Relaxed surfaces of MoAlB4 (P6/mmm)

Miller indices refer to the conventional cell with roughly a = 3.0 Å, c = 6.4 Å. A slab's termination, or an adsorbate's site, needn't be the most stable one. Unless it was free, the lattice is the bulk crystal's, which may come from another functional.

A (0001) slab (4 Al, 16 B and 4 Mo atoms), relaxed in r2SCAN:
24
Lattice="2.9691 0 0 0 5.1427 0 0 0 28.0734" pbc="T T F"
Al 0 0 7.339
B 0 1.709 8.935
B 0 3.434 8.935
B 1.485 0.862 9.012
B 1.485 4.281 9.012
Mo 1.485 2.571 10.607
Mo 0 0 10.671
B 1.485 0.859 12.425
B 0 1.717 12.4
B 0 3.426 12.4
B 1.485 4.284 12.425
Al 0 0 14.043
Al 1.485 2.571 14.03
B 0 1.712 15.649
B 0 3.43 15.649
B 1.485 0.855 15.674
B 1.485 4.288 15.674
Mo 1.485 2.571 17.402
Mo 0 0 17.466
B 1.485 0.863 19.138
B 0 1.709 19.061
B 0 3.433 19.061
B 1.485 4.28 19.138
Al 1.485 2.571 20.734

A (0001) slab with H2O added as an adsorbate (16 Al, 64 B, 2 H, 16 Mo and 1 O atoms), relaxed in r2SCAN with the first 52 atoms held:
99
Lattice="5.9383 5.1427 0 -5.9383 5.1427 0 0 0 28.0734" pbc="T T F"
Al 0 0 6.089
Al -2.969 5.143 6.089
Al 0 5.143 6.089
Al 2.969 5.143 6.089
B 0 1.709 7.685
B -2.969 3.434 7.685
B 0 3.434 7.685
B 2.969 3.434 7.685
B -2.969 6.851 7.685
B 0 6.851 7.685
B 2.969 6.851 7.685
B 0 8.577 7.685
B -4.454 4.281 7.762
B -1.485 4.281 7.762
B 1.485 4.281 7.762
B 4.454 4.281 7.762
B -4.454 6.005 7.762
B -1.485 6.005 7.762
B 1.485 6.005 7.762
B 4.454 6.005 7.762
Mo 0 0 9.421
Mo -1.485 2.571 9.357
Mo 1.485 2.571 9.357
Mo -2.969 5.143 9.421
Mo 0 5.143 9.421
Mo 2.969 5.143 9.421
Mo -1.485 7.714 9.357
Mo 1.485 7.714 9.357
B 0 1.717 11.15
B -2.969 3.426 11.15
B 0 3.426 11.15
B 2.969 3.426 11.15
B -2.969 6.859 11.15
B 0 6.859 11.15
B 2.969 6.859 11.15
B 0 8.569 11.15
B -4.454 4.284 11.175
B -1.485 4.284 11.175
B 1.485 4.284 11.175
B 4.454 4.284 11.175
B -4.454 6.002 11.175
B -1.485 6.002 11.175
B 1.485 6.002 11.175
B 4.454 6.002 11.175
Al 0 0 12.793
Al -1.485 2.571 12.78
Al 1.485 2.571 12.78
Al -2.969 5.143 12.793
Al 0 5.143 12.793
Al 2.969 5.143 12.793
Al -1.485 7.714 12.78
Al 1.485 7.714 12.78
B 0 1.714 14.386
B -2.966 3.43 14.398
B 0 3.428 14.385
B 2.966 3.43 14.4
B -4.453 4.286 14.422
B -1.483 4.292 14.411
B 1.483 4.292 14.413
B 4.453 4.286 14.423
B -4.455 5.994 14.413
B -1.485 6 14.423
B 1.485 5.999 14.422
B 4.456 5.994 14.412
B -2.972 6.856 14.4
B 0 6.857 14.402
B 2.972 6.855 14.398
B 0 8.571 14.402
Mo -1.479 2.572 16.137
Mo 1.479 2.571 16.144
Mo 0 0.009 16.21
Mo -2.969 5.141 16.226
Mo -0.001 5.135 16.209
Mo 2.969 5.144 16.227
Mo -1.495 7.714 16.177
Mo 1.498 7.714 16.175
B -2.977 3.436 17.84
B -2.964 6.849 17.846
B 0 6.845 17.773
B 2.961 6.849 17.84
B 0 8.583 17.773
B -0.003 1.703 17.855
B -0.003 3.44 17.851
B 2.975 3.437 17.851
B -4.464 4.281 17.894
B -1.492 4.291 17.878
B 1.487 4.292 17.874
B 4.462 4.283 17.891
B -4.451 5.994 17.879
B -1.477 6.002 17.891
B 1.474 6.005 17.891
B 4.446 5.996 17.876
Al -1.541 2.572 19.284
Al 1.515 2.578 19.258
Al -1.329 7.714 19.451
Al 1.306 7.71 19.461
H -1.611 2.549 20.857
O 1.582 2.687 20.942
H 1.272 2.044 21.578

A (0001) slab with NH3 added as an adsorbate (16 Al, 64 B, 3 H, 16 Mo and 1 N atoms), relaxed in r2SCAN with the first 52 atoms held:
100
Lattice="5.9383 5.1427 0 -5.9383 5.1427 0 0 0 28.0734" pbc="T T F"
Al 0 0 6.089
Al -2.969 5.143 6.089
Al 0 5.143 6.089
Al 2.969 5.143 6.089
B 0 1.709 7.685
B -2.969 3.434 7.685
B 0 3.434 7.685
B 2.969 3.434 7.685
B -2.969 6.851 7.685
B 0 6.851 7.685
B 2.969 6.851 7.685
B 0 8.577 7.685
B -4.454 4.281 7.762
B -1.485 4.281 7.762
B 1.485 4.281 7.762
B 4.454 4.281 7.762
B -4.454 6.005 7.762
B -1.485 6.005 7.762
B 1.485 6.005 7.762
B 4.454 6.005 7.762
Mo 0 0 9.421
Mo -1.485 2.571 9.357
Mo 1.485 2.571 9.357
Mo -2.969 5.143 9.421
Mo 0 5.143 9.421
Mo 2.969 5.143 9.421
Mo -1.485 7.714 9.357
Mo 1.485 7.714 9.357
B 0 1.717 11.15
B -2.969 3.426 11.15
B 0 3.426 11.15
B 2.969 3.426 11.15
B -2.969 6.859 11.15
B 0 6.859 11.15
B 2.969 6.859 11.15
B 0 8.569 11.15
B -4.454 4.284 11.175
B -1.485 4.284 11.175
B 1.485 4.284 11.175
B 4.454 4.284 11.175
B -4.454 6.002 11.175
B -1.485 6.002 11.175
B 1.485 6.002 11.175
B 4.454 6.002 11.175
Al 0 0 12.793
Al -1.485 2.571 12.78
Al 1.485 2.571 12.78
Al -2.969 5.143 12.793
Al 0 5.143 12.793
Al 2.969 5.143 12.793
Al -1.485 7.714 12.78
Al 1.485 7.714 12.78
B 0.001 1.714 14.392
B -2.967 3.429 14.398
B 0.001 3.428 14.392
B 2.969 3.428 14.393
B -4.454 4.287 14.425
B -1.483 4.288 14.418
B 1.485 4.289 14.412
B 4.453 4.288 14.418
B -4.454 5.996 14.413
B -1.485 5.996 14.418
B 1.485 5.998 14.425
B 4.455 5.997 14.418
B -2.97 6.857 14.393
B -0.002 6.856 14.398
B 2.972 6.856 14.398
B -0.002 8.571 14.398
Mo 1.486 2.571 16.141
Mo -1.484 2.571 16.162
Mo -2.964 5.14 16.216
Mo -0.005 5.146 16.215
Mo 2.974 5.144 16.216
Mo 5.933 5.138 16.215
Mo -1.487 7.714 16.161
Mo 1.484 7.714 16.174
B -0.011 1.701 17.827
B -2.971 3.436 17.807
B -0.011 3.44 17.828
B 2.979 3.438 17.838
B -2.959 6.847 17.837
B 0.004 6.849 17.807
B 2.967 6.848 17.807
B 0.004 8.579 17.807
B -4.452 4.278 17.888
B -1.496 4.289 17.888
B 1.485 4.298 17.882
B 4.466 4.286 17.891
B -4.453 5.986 17.881
B -1.472 5.998 17.891
B 1.486 6.007 17.889
B 4.442 5.996 17.888
Al 1.472 2.57 19.159
Al -1.663 2.571 19.49
Al -1.28 7.714 19.494
Al 1.5 7.714 19.459
N 1.553 2.562 21.12
H 2.546 2.542 21.394
H 1.081 1.75 21.513
H 1.115 3.39 21.519
